Relaxed surfaces of ScOBr (Pmmn)

Miller indices refer to the conventional cell with roughly a = 3.9 Å, b = 3.5 Å, c = 8.4 Å. A slab's termination, or an adsorbate's site, needn't be the most stable one. Unless it was free, the lattice is the bulk crystal's, which may come from another functional.

A (001) slab (4 Br, 4 O and 4 Sc atoms), relaxed in r2SCAN+rVV10:
12
Lattice="3.5231 0 0 0 3.9104 0 0 0 29.2075" pbc="T T F"
Br 0.881 0.978 7.329
Sc 2.642 0.978 9.309
O 2.642 2.933 9.969
O 0.881 0.978 10.515
Sc 0.881 2.933 11.175
Br 2.642 2.933 13.153
Br 0.881 0.978 16.054
Sc 2.642 0.978 18.032
O 2.642 2.933 18.692
O 0.881 0.978 19.238
Sc 0.881 2.933 19.899
Br 2.642 2.933 21.879

A (001) slab (6 Br, 6 O and 6 Sc atoms), relaxed in r2SCAN+rVV10 with the first 6 atoms held:
18
Lattice="3.5231 0 0 0 3.9104 0 0 0 37.7445" pbc="T T F"
Br 0.881 0.978 15.987
Sc 2.642 0.978 17.951
O 2.642 2.933 18.598
O 0.881 0.978 19.146
Sc 0.881 2.933 19.793
Br 2.642 2.933 21.757
Br 0.881 0.978 7.329
Sc 2.642 0.978 9.309
O 2.642 2.933 9.969
O 0.881 0.978 10.515
Sc 0.881 2.933 11.175
Br 2.642 2.933 13.153
Br 0.881 0.978 24.591
Sc 2.642 0.978 26.569
O 2.642 2.933 27.229
O 0.881 0.978 27.775
Sc 0.881 2.933 28.436
Br 2.642 2.933 30.416
